Relaxed surfaces of Pt4Rh3P6As8 (P2/m)

Miller indices refer to the conventional cell with roughly a = 4.9 Å, b = 24.6 Å, c = 6.0 Å, beta = 90.2°. A slab's termination, or an adsorbate's site, needn't be the most stable one. Unless it was free, the lattice is the bulk crystal's, which may come from another functional.

A (170) slab (48 As, 36 P, 24 Pt and 18 Rh atoms), relaxed in r2SCAN with the first 42 atoms held:
126
Lattice="5.9199 0 0 -0.0166 42.2261 0 0 0 21.4485" pbc="T T F"
As 5.172 17.256 10.125
As 3.685 26.252 10.053
As 3.685 32.315 10.114
As 5.2 35.344 10.052
P 3.632 2.157 10.182
As 5.212 5.308 10.223
As 3.694 8.261 10.217
P 3.684 20.201 10.229
As 5.17 23.338 10.192
P 5.175 29.215 10.166
P 3.618 38.359 10.193
P 5.225 41.367 10.19
P 5.182 11.203 10.281
As 3.69 14.343 10.264
Rh 2.947 22.385 10.506
Rh 5.903 31.423 10.492
Rh 5.91 13.394 10.583
Pt 2.945 28.523 10.649
Pt 5.915 1.424 10.711
Pt 2.954 4.434 10.703
Pt 5.908 19.53 10.724
Pt 2.942 34.627 10.746
Pt 5.901 37.637 10.738
Pt 2.94 40.643 10.724
Pt 2.952 10.537 10.799
Rh 2.949 16.675 10.943
Rh 5.906 25.667 10.865
Rh 5.913 7.637 10.957
P 2.212 18.859 11.219
As 2.206 24.718 11.185
P 0.714 27.857 11.168
As 2.202 30.799 11.232
As 0.684 33.752 11.226
P 2.278 0.701 11.256
As 2.211 6.746 11.335
P 0.721 9.845 11.283
As 0.726 15.723 11.257
As 0.724 21.804 11.323
P 2.264 36.903 11.267
P 0.654 39.919 11.258
As 0.696 3.717 11.397
As 2.211 12.809 11.395
As 5.156 21.343 7.239
As 3.698 30.377 7.188
As 3.665 36.475 7.249
As 5.167 39.5 7.213
As 5.223 9.372 7.339
As 3.695 12.28 7.301
P 5.211 3.15 7.41
P 3.687 6.149 7.427
As 3.654 18.46 7.406
P 3.696 24.332 7.432
As 5.201 27.495 7.352
P 5.158 33.371 7.404
P 3.684 0.194 7.475
P 5.16 15.281 7.504
Rh 3.027 26.474 7.836
Pt 2.942 32.584 7.832
Rh 5.815 35.52 7.823
Pt 5.877 5.321 7.935
Pt 3.026 8.327 7.942
Rh 5.83 17.433 7.903
Pt 5.907 23.561 7.891
Pt 3.011 2.384 8.001
Pt 2.945 14.506 7.961
Pt 2.976 38.684 8.019
Pt 5.884 41.699 8.044
Rh 5.848 29.672 8.119
Rh 5.849 11.561 8.217
Rh 3.004 20.638 8.178
P 2.252 22.887 8.237
As 2.225 28.804 8.196
P 0.676 31.914 8.19
P 0.703 1.738 8.299
P 2.27 4.676 8.277
As 2.235 10.704 8.342
P 0.682 13.839 8.306
As 0.697 19.775 8.268
As 2.179 34.872 8.262
As 0.654 37.847 8.265
P 2.26 40.962 8.315
As 0.678 7.683 8.443
As 0.737 25.853 8.384
As 2.206 16.812 8.458
As 3.691 22.249 12.991
As 5.218 31.378 13.006
As 5.16 13.208 13.065
P 5.214 25.221 13.143
As 3.661 28.357 13.106
P 5.193 37.322 13.15
P 3.62 40.324 13.134
As 5.242 1.213 13.183
As 3.717 4.189 13.186
P 3.644 16.174 13.211
As 5.199 19.286 13.181
Rh 0.047 27.499 13.232
P 3.626 34.385 13.172
P 5.22 7.147 13.258
Rh 0.048 9.388 13.33
As 3.671 10.256 13.252
Rh 2.892 18.422 13.271
Pt 2.92 0.376 13.429
Pt 2.885 36.676 13.448
Pt -0.005 39.587 13.405
Rh 0.066 21.627 13.546
Pt 2.951 24.554 13.488
Pt 2.871 30.733 13.506
Pt 0.02 33.74 13.513
Rh 0.081 3.541 13.626
Pt 2.955 6.477 13.617
Rh 2.87 12.586 13.612
Pt 5.909 15.5 13.557
P 0.737 23.78 13.945
P 0.738 5.689 14.044
P 2.2 14.729 14.016
As 2.242 20.601 14.042
P 2.209 32.912 14.022
P 0.685 35.91 14.039
P 2.212 38.867 13.973
As 0.695 11.566 14.097
As 2.201 26.781 14.148
As 0.674 29.689 14.11
As 2.232 2.586 14.2
As 0.741 17.717 14.209
As 0.713 41.787 14.236
As 2.198 8.684 14.261

A (170) slab (48 As, 36 P, 24 Pt and 18 Rh atoms), relaxed in r2SCAN with the first 70 atoms held:
126
Lattice="5.9199 0 0 -0.0166 42.2261 0 0 0 21.4485" pbc="T T F"
As 3.698 30.377 5.938
As 5.156 21.343 5.989
As 3.665 36.475 5.999
As 5.167 39.5 5.963
As 5.223 9.372 6.089
As 3.695 12.28 6.051
As 5.201 27.495 6.102
P 3.684 0.194 6.225
P 5.211 3.15 6.16
P 3.687 6.149 6.177
As 3.654 18.46 6.156
P 3.696 24.332 6.182
P 5.158 33.371 6.154
P 5.16 15.281 6.254
Pt 5.907 23.561 6.641
Rh 3.027 26.474 6.586
Pt 2.942 32.584 6.582
Rh 5.815 35.52 6.573
Pt 5.877 5.321 6.685
Pt 3.026 8.327 6.692
Pt 2.945 14.506 6.711
Rh 5.83 17.433 6.653
Pt 3.011 2.384 6.751
Pt 2.976 38.684 6.769
Pt 5.884 41.699 6.794
Rh 3.004 20.638 6.928
As 2.225 28.804 6.946
Rh 5.848 29.672 6.869
P 0.676 31.914 6.94
P 0.703 1.738 7.049
P 2.27 4.676 7.027
Rh 5.849 11.561 6.967
As 0.697 19.775 7.018
P 2.252 22.887 6.987
As 2.179 34.872 7.012
As 0.654 37.847 7.015
As 2.235 10.704 7.092
P 0.682 13.839 7.056
As 0.737 25.853 7.134
P 2.26 40.962 7.065
As 0.678 7.683 7.193
As 2.206 16.812 7.208
As 3.685 26.252 8.803
As 5.2 35.344 8.802
P 3.632 2.157 8.932
As 5.172 17.256 8.875
As 5.17 23.338 8.942
P 5.175 29.215 8.916
As 3.685 32.315 8.864
P 3.618 38.359 8.943
P 5.225 41.367 8.94
As 5.212 5.308 8.973
As 3.694 8.261 8.967
P 5.182 11.203 9.031
As 3.69 14.343 9.014
P 3.684 20.201 8.979
Rh 5.903 31.423 9.242
Rh 5.91 13.394 9.333
Rh 2.947 22.385 9.256
Pt 2.945 28.523 9.399
Pt 5.915 1.424 9.461
Pt 2.954 4.434 9.453
Pt 2.952 10.537 9.549
Pt 5.908 19.53 9.474
Pt 2.942 34.627 9.496
Pt 5.901 37.637 9.488
Pt 2.94 40.643 9.474
Rh 5.906 25.667 9.615
Rh 5.913 7.637 9.707
Rh 2.949 16.675 9.693
As 2.183 24.672 9.918
P 0.728 27.829 9.899
As 2.151 30.748 9.893
As 0.715 33.69 9.887
P 2.208 36.865 9.916
P 0.698 39.901 9.913
P 2.236 0.676 9.954
P 0.727 9.808 10.01
As 2.168 12.765 10.039
As 0.752 15.677 9.995
P 2.205 18.832 9.959
As 0.768 21.761 9.983
As 0.729 3.666 10.072
As 2.184 6.699 10.073
As 3.711 22.229 11.728
As 5.2 31.351 11.733
As 5.141 13.186 11.798
As 5.234 1.178 11.928
As 3.731 4.16 11.927
As 5.199 19.254 11.931
P 5.207 25.201 11.887
As 3.66 28.329 11.853
P 3.633 34.353 11.901
P 5.178 37.288 11.878
P 3.633 40.287 11.865
P 5.214 7.122 12.008
As 3.675 10.219 12.003
P 3.651 16.152 11.959
Rh 2.895 18.393 12.013
Rh 0.044 27.469 11.963
Pt 2.913 0.337 12.126
Rh 0.046 9.356 12.065
Pt 2.871 36.639 12.117
Pt 0.006 39.548 12.071
Rh 0.089 21.597 12.221
Pt 2.95 24.527 12.222
Pt 2.852 30.702 12.187
Pt 0.021 33.706 12.196
Rh 0.096 3.506 12.316
Rh 2.848 12.55 12.268
Pt 5.909 15.469 12.295
Pt 2.954 6.443 12.354
P 0.739 23.737 12.649
P 2.199 14.678 12.715
P 2.199 32.872 12.704
P 0.685 35.869 12.722
P 2.209 38.82 12.651
P 0.74 5.645 12.752
As 0.689 11.541 12.797
As 2.249 20.579 12.751
As 0.672 29.664 12.814
As 2.233 2.547 12.902
As 0.747 17.683 12.943
As 2.19 26.749 12.873
As 0.715 41.736 12.937
As 2.191 8.649 12.989

A (170) slab with H added as an adsorbate (48 As, 1 H, 36 P, 24 Pt and 18 Rh atoms), relaxed in r2SCAN with the first 70 atoms held:
127
Lattice="5.9199 0 0 -0.0166 42.2261 0 0 0 21.4485" pbc="T T F"
As 3.698 30.377 5.938
As 5.156 21.343 5.989
As 3.665 36.475 5.999
As 5.167 39.5 5.963
As 5.223 9.372 6.089
As 3.695 12.28 6.051
As 5.201 27.495 6.102
P 3.684 0.194 6.225
P 5.211 3.15 6.16
P 3.687 6.149 6.177
As 3.654 18.46 6.156
P 3.696 24.332 6.182
P 5.158 33.371 6.154
P 5.16 15.281 6.254
Pt 5.907 23.561 6.641
Rh 3.027 26.474 6.586
Pt 2.942 32.584 6.582
Rh 5.815 35.52 6.573
Pt 5.877 5.321 6.685
Pt 3.026 8.327 6.692
Pt 2.945 14.506 6.711
Rh 5.83 17.433 6.653
Pt 3.011 2.384 6.751
Pt 2.976 38.684 6.769
Pt 5.884 41.699 6.794
Rh 3.004 20.638 6.928
As 2.225 28.804 6.946
Rh 5.848 29.672 6.869
P 0.676 31.914 6.94
P 0.703 1.738 7.049
P 2.27 4.676 7.027
Rh 5.849 11.561 6.967
As 0.697 19.775 7.018
P 2.252 22.887 6.987
As 2.179 34.872 7.012
As 0.654 37.847 7.015
As 2.235 10.704 7.092
P 0.682 13.839 7.056
As 0.737 25.853 7.134
P 2.26 40.962 7.065
As 0.678 7.683 7.193
As 2.206 16.812 7.208
As 3.685 26.252 8.803
As 5.2 35.344 8.802
P 3.632 2.157 8.932
As 5.172 17.256 8.875
As 5.17 23.338 8.942
P 5.175 29.215 8.916
As 3.685 32.315 8.864
P 3.618 38.359 8.943
P 5.225 41.367 8.94
As 5.212 5.308 8.973
As 3.694 8.261 8.967
P 5.182 11.203 9.031
As 3.69 14.343 9.014
P 3.684 20.201 8.979
Rh 5.903 31.423 9.242
Rh 5.91 13.394 9.333
Rh 2.947 22.385 9.256
Pt 2.945 28.523 9.399
Pt 5.915 1.424 9.461
Pt 2.954 4.434 9.453
Pt 2.952 10.537 9.549
Pt 5.908 19.53 9.474
Pt 2.942 34.627 9.496
Pt 5.901 37.637 9.488
Pt 2.94 40.643 9.474
Rh 5.906 25.667 9.615
Rh 5.913 7.637 9.707
Rh 2.949 16.675 9.693
P 2.2 18.839 9.949
As 2.183 24.674 9.919
P 0.728 27.83 9.9
As 2.151 30.748 9.893
As 0.715 33.69 9.887
P 2.208 36.865 9.917
P 0.698 39.901 9.916
P 2.236 0.676 9.955
P 0.726 9.805 10.017
As 2.17 12.756 10.037
As 0.748 15.688 9.979
As 0.766 21.761 9.987
As 0.729 3.666 10.073
As 2.183 6.698 10.072
As 3.715 22.248 11.732
As 5.2 31.356 11.734
As 5.141 13.187 11.814
As 5.234 1.179 11.928
As 3.729 4.161 11.927
P 3.674 16.207 11.947
As 5.189 19.283 11.931
P 5.207 25.214 11.889
As 3.661 28.337 11.853
P 3.633 34.357 11.9
P 5.179 37.29 11.878
P 3.631 40.288 11.866
P 5.214 7.121 12.004
As 3.669 10.209 11.975
Rh 2.889 18.42 12.005
Rh 0.044 27.479 11.966
Pt 2.913 0.339 12.127
Rh 0.042 9.358 12.072
Pt 2.872 36.642 12.118
Pt 0.005 39.551 12.075
Rh 0.09 21.615 12.234
Pt 2.951 24.54 12.225
Pt 2.853 30.707 12.188
Pt 0.021 33.71 12.196
Rh 0.095 3.507 12.317
Rh 2.843 12.547 12.271
Pt 5.901 15.485 12.29
Pt 2.953 6.444 12.353
P 0.74 23.751 12.647
P 2.193 14.714 12.742
As 2.248 20.6 12.738
P 2.199 32.877 12.703
P 0.686 35.872 12.725
P 2.208 38.823 12.655
P 0.74 5.646 12.752
As 0.682 11.542 12.825
As 0.672 29.673 12.816
As 2.231 2.549 12.905
As 0.743 17.695 12.909
As 2.191 26.76 12.872
As 0.716 41.739 12.939
As 2.188 8.651 12.991
H 2.432 14.866 14.133

A (170) slab with H added as an adsorbate (48 As, 1 H, 36 P, 24 Pt and 18 Rh atoms), relaxed in r2SCAN with the first 70 atoms held:
127
Lattice="5.9199 0 0 -0.0166 42.2261 0 0 0 21.4485" pbc="T T F"
As 3.698 30.377 5.938
As 5.156 21.343 5.989
As 3.665 36.475 5.999
As 5.167 39.5 5.963
As 5.223 9.372 6.089
As 3.695 12.28 6.051
As 5.201 27.495 6.102
P 3.684 0.194 6.225
P 5.211 3.15 6.16
P 3.687 6.149 6.177
As 3.654 18.46 6.156
P 3.696 24.332 6.182
P 5.158 33.371 6.154
P 5.16 15.281 6.254
Pt 5.907 23.561 6.641
Rh 3.027 26.474 6.586
Pt 2.942 32.584 6.582
Rh 5.815 35.52 6.573
Pt 5.877 5.321 6.685
Pt 3.026 8.327 6.692
Pt 2.945 14.506 6.711
Rh 5.83 17.433 6.653
Pt 3.011 2.384 6.751
Pt 2.976 38.684 6.769
Pt 5.884 41.699 6.794
Rh 3.004 20.638 6.928
As 2.225 28.804 6.946
Rh 5.848 29.672 6.869
P 0.676 31.914 6.94
P 0.703 1.738 7.049
P 2.27 4.676 7.027
Rh 5.849 11.561 6.967
As 0.697 19.775 7.018
P 2.252 22.887 6.987
As 2.179 34.872 7.012
As 0.654 37.847 7.015
As 2.235 10.704 7.092
P 0.682 13.839 7.056
As 0.737 25.853 7.134
P 2.26 40.962 7.065
As 0.678 7.683 7.193
As 2.206 16.812 7.208
As 3.685 26.252 8.803
As 5.2 35.344 8.802
P 3.632 2.157 8.932
As 5.172 17.256 8.875
As 5.17 23.338 8.942
P 5.175 29.215 8.916
As 3.685 32.315 8.864
P 3.618 38.359 8.943
P 5.225 41.367 8.94
As 5.212 5.308 8.973
As 3.694 8.261 8.967
P 5.182 11.203 9.031
As 3.69 14.343 9.014
P 3.684 20.201 8.979
Rh 5.903 31.423 9.242
Rh 5.91 13.394 9.333
Rh 2.947 22.385 9.256
Pt 2.945 28.523 9.399
Pt 5.915 1.424 9.461
Pt 2.954 4.434 9.453
Pt 2.952 10.537 9.549
Pt 5.908 19.53 9.474
Pt 2.942 34.627 9.496
Pt 5.901 37.637 9.488
Pt 2.94 40.643 9.474
Rh 5.906 25.667 9.615
Rh 5.913 7.637 9.707
Rh 2.949 16.675 9.693
As 2.183 24.673 9.919
P 0.728 27.83 9.9
As 2.151 30.748 9.893
As 0.715 33.69 9.887
P 2.208 36.865 9.917
P 0.698 39.9 9.915
P 2.236 0.676 9.955
P 0.719 9.785 10.007
As 2.17 12.77 10.017
As 0.753 15.683 9.992
P 2.206 18.833 9.96
As 0.768 21.762 9.98
As 0.728 3.664 10.076
As 2.182 6.696 10.069
As 3.712 22.235 11.728
As 5.2 31.352 11.734
As 5.126 13.225 11.768
As 5.233 1.179 11.927
As 3.724 4.158 11.93
As 5.196 19.26 11.932
P 5.208 25.204 11.887
As 3.661 28.332 11.853
P 3.633 34.354 11.9
P 5.179 37.289 11.878
P 3.632 40.288 11.865
P 5.206 7.104 11.993
As 3.68 10.215 12.039
P 3.655 16.165 11.963
Rh 2.895 18.402 12.016
Rh 0.044 27.472 11.964
Pt 2.911 0.341 12.127
Rh 0.032 9.338 12.074
Pt 2.871 36.64 12.118
Pt 0.005 39.549 12.074
Rh 2.863 12.55 12.241
Rh 0.089 21.6 12.217
Pt 2.951 24.53 12.223
Pt 2.853 30.704 12.187
Pt 0.022 33.707 12.196
Rh 0.091 3.505 12.323
Pt 5.913 15.482 12.297
Pt 2.947 6.443 12.354
P 0.739 23.739 12.648
P 0.739 5.645 12.75
P 2.203 14.673 12.7
As 2.247 20.586 12.748
P 2.199 32.874 12.703
P 0.686 35.87 12.724
P 2.209 38.822 12.655
As 0.692 11.593 12.776
As 0.672 29.667 12.815
As 2.226 2.546 12.916
As 0.747 17.691 12.939
As 2.191 26.751 12.871
As 0.714 41.737 12.938
As 2.16 8.65 12.993
H 0.285 11.722 14.231

A (170) slab with S added as an adsorbate (48 As, 36 P, 24 Pt, 18 Rh and 1 S atoms), relaxed in r2SCAN with the first 70 atoms held:
127
Lattice="5.9199 0 0 -0.0166 42.2261 0 0 0 21.4485" pbc="T T F"
As 3.698 30.377 5.938
As 5.156 21.343 5.989
As 3.665 36.475 5.999
As 5.167 39.5 5.963
As 5.223 9.372 6.089
As 3.695 12.28 6.051
As 5.201 27.495 6.102
P 3.684 0.194 6.225
P 5.211 3.15 6.16
P 3.687 6.149 6.177
As 3.654 18.46 6.156
P 3.696 24.332 6.182
P 5.158 33.371 6.154
P 5.16 15.281 6.254
Pt 5.907 23.561 6.641
Rh 3.027 26.474 6.586
Pt 2.942 32.584 6.582
Rh 5.815 35.52 6.573
Pt 5.877 5.321 6.685
Pt 3.026 8.327 6.692
Pt 2.945 14.506 6.711
Rh 5.83 17.433 6.653
Pt 3.011 2.384 6.751
Pt 2.976 38.684 6.769
Pt 5.884 41.699 6.794
Rh 3.004 20.638 6.928
As 2.225 28.804 6.946
Rh 5.848 29.672 6.869
P 0.676 31.914 6.94
P 0.703 1.738 7.049
P 2.27 4.676 7.027
Rh 5.849 11.561 6.967
As 0.697 19.775 7.018
P 2.252 22.887 6.987
As 2.179 34.872 7.012
As 0.654 37.847 7.015
As 2.235 10.704 7.092
P 0.682 13.839 7.056
As 0.737 25.853 7.134
P 2.26 40.962 7.065
As 0.678 7.683 7.193
As 2.206 16.812 7.208
As 3.685 26.252 8.803
As 5.2 35.344 8.802
P 3.632 2.157 8.932
As 5.172 17.256 8.875
As 5.17 23.338 8.942
P 5.175 29.215 8.916
As 3.685 32.315 8.864
P 3.618 38.359 8.943
P 5.225 41.367 8.94
As 5.212 5.308 8.973
As 3.694 8.261 8.967
P 5.182 11.203 9.031
As 3.69 14.343 9.014
P 3.684 20.201 8.979
Rh 5.903 31.423 9.242
Rh 5.91 13.394 9.333
Rh 2.947 22.385 9.256
Pt 2.945 28.523 9.399
Pt 5.915 1.424 9.461
Pt 2.954 4.434 9.453
Pt 2.952 10.537 9.549
Pt 5.908 19.53 9.474
Pt 2.942 34.627 9.496
Pt 5.901 37.637 9.488
Pt 2.94 40.643 9.474
Rh 5.906 25.667 9.615
Rh 5.913 7.637 9.707
Rh 2.949 16.675 9.693
As 2.183 24.673 9.918
P 0.728 27.83 9.899
As 2.152 30.748 9.893
As 0.715 33.69 9.886
P 2.208 36.865 9.916
P 0.698 39.9 9.915
P 2.232 0.678 9.954
P 0.733 9.817 10.001
As 2.17 12.765 10.044
As 0.752 15.678 9.996
P 2.205 18.833 9.96
As 0.768 21.762 9.982
As 0.721 3.673 10.073
As 2.187 6.703 10.071
As 3.71 22.238 11.727
As 5.201 31.36 11.735
As 5.139 13.21 11.802
As 5.235 1.221 11.943
As 3.733 4.19 11.921
As 5.197 19.267 11.93
P 5.208 25.208 11.888
As 3.66 28.337 11.854
P 3.634 34.364 11.9
P 5.181 37.302 11.875
P 3.634 40.307 11.869
P 5.172 7.196 11.991
As 3.678 10.257 12.004
P 3.651 16.171 11.963
Rh 2.895 18.409 12.016
Rh 0.044 27.478 11.965
Pt 2.919 0.355 12.128
Rh 0.047 9.398 12.059
Pt 2.873 36.652 12.117
Pt 0.007 39.567 12.078
Rh 0.088 21.607 12.219
Pt 2.951 24.535 12.223
Pt 2.853 30.71 12.187
Pt 0.023 33.717 12.195
Rh 2.847 12.579 12.284
Pt 5.907 15.49 12.299
Rh 0.097 3.552 12.352
Pt 2.954 6.482 12.386
P 0.739 23.745 12.648
P 2.195 14.703 12.71
P 2.201 32.882 12.702
P 0.686 35.88 12.723
P 2.212 38.834 12.65
P 0.734 5.726 12.807
As 0.691 11.572 12.797
As 2.249 20.593 12.756
As 0.672 29.673 12.815
As 2.239 2.558 12.865
As 0.746 17.702 12.94
As 2.191 26.757 12.872
As 0.713 41.755 12.925
As 2.187 8.684 12.978
S 0.036 4.88 14.499

A (170) slab with S added as an adsorbate (48 As, 36 P, 24 Pt, 18 Rh and 1 S atoms), relaxed in r2SCAN with the first 70 atoms held:
127
Lattice="5.9199 0 0 -0.0166 42.2261 0 0 0 21.4485" pbc="T T F"
As 3.698 30.377 5.938
As 5.156 21.343 5.989
As 3.665 36.475 5.999
As 5.167 39.5 5.963
As 5.223 9.372 6.089
As 3.695 12.28 6.051
As 5.201 27.495 6.102
P 3.684 0.194 6.225
P 5.211 3.15 6.16
P 3.687 6.149 6.177
As 3.654 18.46 6.156
P 3.696 24.332 6.182
P 5.158 33.371 6.154
P 5.16 15.281 6.254
Pt 5.907 23.561 6.641
Rh 3.027 26.474 6.586
Pt 2.942 32.584 6.582
Rh 5.815 35.52 6.573
Pt 5.877 5.321 6.685
Pt 3.026 8.327 6.692
Pt 2.945 14.506 6.711
Rh 5.83 17.433 6.653
Pt 3.011 2.384 6.751
Pt 2.976 38.684 6.769
Pt 5.884 41.699 6.794
Rh 3.004 20.638 6.928
As 2.225 28.804 6.946
Rh 5.848 29.672 6.869
P 0.676 31.914 6.94
P 0.703 1.738 7.049
P 2.27 4.676 7.027
Rh 5.849 11.561 6.967
As 0.697 19.775 7.018
P 2.252 22.887 6.987
As 2.179 34.872 7.012
As 0.654 37.847 7.015
As 2.235 10.704 7.092
P 0.682 13.839 7.056
As 0.737 25.853 7.134
P 2.26 40.962 7.065
As 0.678 7.683 7.193
As 2.206 16.812 7.208
As 3.685 26.252 8.803
As 5.2 35.344 8.802
P 3.632 2.157 8.932
As 5.172 17.256 8.875
As 5.17 23.338 8.942
P 5.175 29.215 8.916
As 3.685 32.315 8.864
P 3.618 38.359 8.943
P 5.225 41.367 8.94
As 5.212 5.308 8.973
As 3.694 8.261 8.967
P 5.182 11.203 9.031
As 3.69 14.343 9.014
P 3.684 20.201 8.979
Rh 5.903 31.423 9.242
Rh 5.91 13.394 9.333
Rh 2.947 22.385 9.256
Pt 2.945 28.523 9.399
Pt 5.915 1.424 9.461
Pt 2.954 4.434 9.453
Pt 2.952 10.537 9.549
Pt 5.908 19.53 9.474
Pt 2.942 34.627 9.496
Pt 5.901 37.637 9.488
Pt 2.94 40.643 9.474
Rh 5.906 25.667 9.615
Rh 5.913 7.637 9.707
Rh 2.949 16.675 9.693
As 2.184 24.673 9.917
P 0.731 27.838 9.898
As 2.168 30.75 9.905
As 0.713 33.693 9.877
P 2.212 36.874 9.924
P 0.698 39.902 9.914
P 2.236 0.678 9.956
P 0.728 9.808 10.009
As 2.168 12.765 10.037
As 0.752 15.677 9.995
P 2.205 18.833 9.96
As 0.767 21.762 9.983
As 0.729 3.667 10.074
As 2.184 6.699 10.073
As 3.708 22.248 11.729
As 5.192 31.39 11.712
As 5.142 13.197 11.799
As 5.232 1.204 11.928
As 3.729 4.18 11.927
As 5.198 19.268 11.931
P 5.201 25.222 11.889
As 3.645 28.372 11.855
P 3.675 34.445 11.86
P 5.179 37.335 11.89
P 3.634 40.326 11.86
P 5.213 7.136 12.009
As 3.675 10.231 12.003
P 3.652 16.164 11.962
Rh 2.895 18.406 12.015
Rh 0.033 27.495 11.959
Pt 2.913 0.37 12.134
Rh 0.047 9.37 12.066
Pt 2.878 36.701 12.141
Pt 0.006 39.592 12.079
Rh 0.087 21.612 12.221
Pt 2.945 24.548 12.224
Pt 2.836 30.765 12.211
Pt 0.018 33.762 12.22
Rh 0.094 3.527 12.32
Rh 2.848 12.562 12.267
Pt 5.91 15.48 12.296
Pt 2.953 6.46 12.356
P 0.732 23.754 12.646
P 2.199 14.689 12.71
As 2.248 20.593 12.749
P 2.206 32.965 12.673
P 0.69 35.924 12.746
P 2.208 38.872 12.668
P 0.74 5.664 12.753
As 0.688 11.553 12.799
As 0.632 29.689 12.814
As 2.23 2.574 12.909
As 0.747 17.695 12.938
As 2.186 26.775 12.872
As 0.716 41.771 12.947
As 2.191 8.664 12.992
S 2.849 32.14 14.394
